Relaxed structures: P63/mmc Re(10-11) on Pna21 CdP2(100)

4 cells of Re(10-11) on 2 of CdP2(100), with [1-210] along [010]; the film is strained by +2.5% and −1.8% in the plane and −0.2% along its normal. The learned potential PET-MAD placed the film on the substrate, for up to three pairs of terminations. DFT then relaxed up to 6 Å on each side of the interface, with the rest of the substrate held and the rest of the film rigid, and the same atoms of each slab alone.

The interface (Cd16P32Re48), relaxed in r2SCAN+rVV10:
96
Lattice="0 5.4024 0 -10.3401 0 0 0 0 43.2" pbc="T T F"
P -5.818 2.498 6.779
P -0.648 2.498 6.779
Cd -7.545 0.645 7.064
Cd -2.375 0.645 7.064
P -6.929 3.843 8.071
P -1.759 3.843 8.071
P -9.63 1.497 8.223
P -4.46 1.497 8.223
P -8.552 3.017 9.33
P -3.382 3.017 9.33
Cd -10.326 4.845 9.67
Cd -5.156 4.845 9.67
Cd -7.752 2.16 11.563
Cd -2.582 2.16 11.563
P -5.965 0.318 11.898
P -0.795 0.318 11.898
P -6.983 4.176 13.022
P -1.813 4.176 13.022
P -9.568 1.226 13.146
P -4.398 1.226 13.146
P -8.55 5.085 14.27
P -3.38 5.085 14.27
Cd -10.337 3.242 14.605
Cd -5.167 3.242 14.605
Cd -7.752 0.541 16.523
Cd -2.582 0.541 16.523
P -5.965 2.384 16.858
P -0.795 2.384 16.858
P -6.983 3.927 17.982
P -1.813 3.927 17.982
P -9.568 1.475 18.106
P -4.398 1.475 18.106
P -8.55 3.019 19.23
P -3.38 3.019 19.23
Cd -10.337 4.861 19.564
Cd -5.167 4.861 19.564
Cd -7.552 1.813 21.304
Cd -2.843 1.903 21.49
P -0.749 0.538 21.74
P -6.351 4.924 21.833
P -4.393 0.028 22.612
P -9.833 2.103 22.571
P -3.471 3.531 23.489
Cd -6.114 2.799 23.621
Cd -0.827 4.258 23.578
P -8.285 4.531 24.022
P -9.653 1.72 24.721
P -4.498 0.467 24.785
Re -2.887 4.393 25.727
Re -8.057 0.397 25.944
Re -8.037 3.071 25.887
Re -2.836 1.754 25.965
Re -0.655 0.346 26.155
Re -5.813 1.748 26.229
Re -0.546 3.089 26.248
Re -5.755 4.438 26.253
Re -4.089 0.361 27.888
Re -9.312 1.724 27.945
Re -4.141 3.093 27.886
Re -9.276 4.441 27.914
Re -1.693 1.723 28.239
Re -6.833 0.367 28.267
Re -6.927 3.096 28.342
Re -1.731 4.414 28.317
Re -0.104 3.078 30.048
Re -5.258 4.436 30.044
Re -0.088 0.375 30.053
Re -5.221 1.733 30.053
Re -2.879 0.377 30.363
Re -8.044 1.728 30.378
Re -2.878 3.072 30.368
Re -8.071 4.437 30.37
Re -6.457 0.377 32.133
Re -1.287 1.727 32.133
Re -6.457 3.078 32.133
Re -1.287 4.429 32.133
Re -9.245 0.378 32.477
Re -4.075 1.729 32.477
Re -9.245 3.079 32.477
Re -4.075 4.43 32.477
Re -2.422 0.378 34.275
Re -7.592 1.728 34.275
Re -2.422 3.079 34.275
Re -7.592 4.43 34.275
Re -5.21 0.381 34.597
Re -0.04 1.731 34.597
Re -5.21 3.082 34.597
Re -0.04 4.433 34.597
Re -8.768 0.381 36.286
Re -3.598 1.732 36.286
Re -8.768 3.082 36.286
Re -3.598 4.433 36.286
Re -1.236 0.373 36.571
Re -6.406 1.723 36.571
Re -1.236 3.074 36.571
Re -6.406 4.424 36.571

The strained slab of P63/mmc Re(10-11) alone (Re48), relaxed in r2SCAN+rVV10:
48
Lattice="0 5.4024 0 -10.3401 0 0 0 0 24" pbc="T T F"
Re -8.067 0.46 6.616
Re -2.895 4.336 6.616
Re -2.575 1.663 6.721
Re -7.75 3.13 6.722
Re -0.235 0.306 6.911
Re -5.402 4.486 6.909
Re -5.698 1.706 6.982
Re -0.522 3.09 6.983
Re -3.995 0.36 8.727
Re -9.122 1.781 8.677
Re -3.954 3.013 8.676
Re -9.165 4.434 8.729
Re -6.824 0.378 8.953
Re -1.592 1.692 9.016
Re -6.762 3.1 9.016
Re -1.656 4.414 8.953
Re -10.271 0.366 10.798
Re -5.135 1.714 10.811
Re -10.305 3.079 10.811
Re -5.099 4.426 10.797
Re -2.743 0.369 11.134
Re -7.931 1.723 11.111
Re -2.762 3.07 11.111
Re -7.913 4.423 11.134
Re -6.33 0.369 12.884
Re -1.16 1.72 12.884
Re -6.33 3.071 12.884
Re -1.16 4.421 12.884
Re -9.119 0.371 13.227
Re -3.949 1.721 13.227
Re -9.119 3.072 13.227
Re -3.949 4.423 13.227
Re -2.296 0.37 15.025
Re -7.466 1.721 15.025
Re -2.296 3.072 15.025
Re -7.466 4.422 15.025
Re -5.083 0.373 15.348
Re -10.253 1.724 15.348
Re -5.083 3.075 15.348
Re -10.253 4.425 15.348
Re -8.642 0.374 17.037
Re -3.471 1.724 17.037
Re -8.642 3.075 17.037
Re -3.471 4.426 17.037
Re -1.109 0.365 17.321
Re -6.279 1.716 17.321
Re -1.109 3.066 17.321
Re -6.279 4.417 17.321
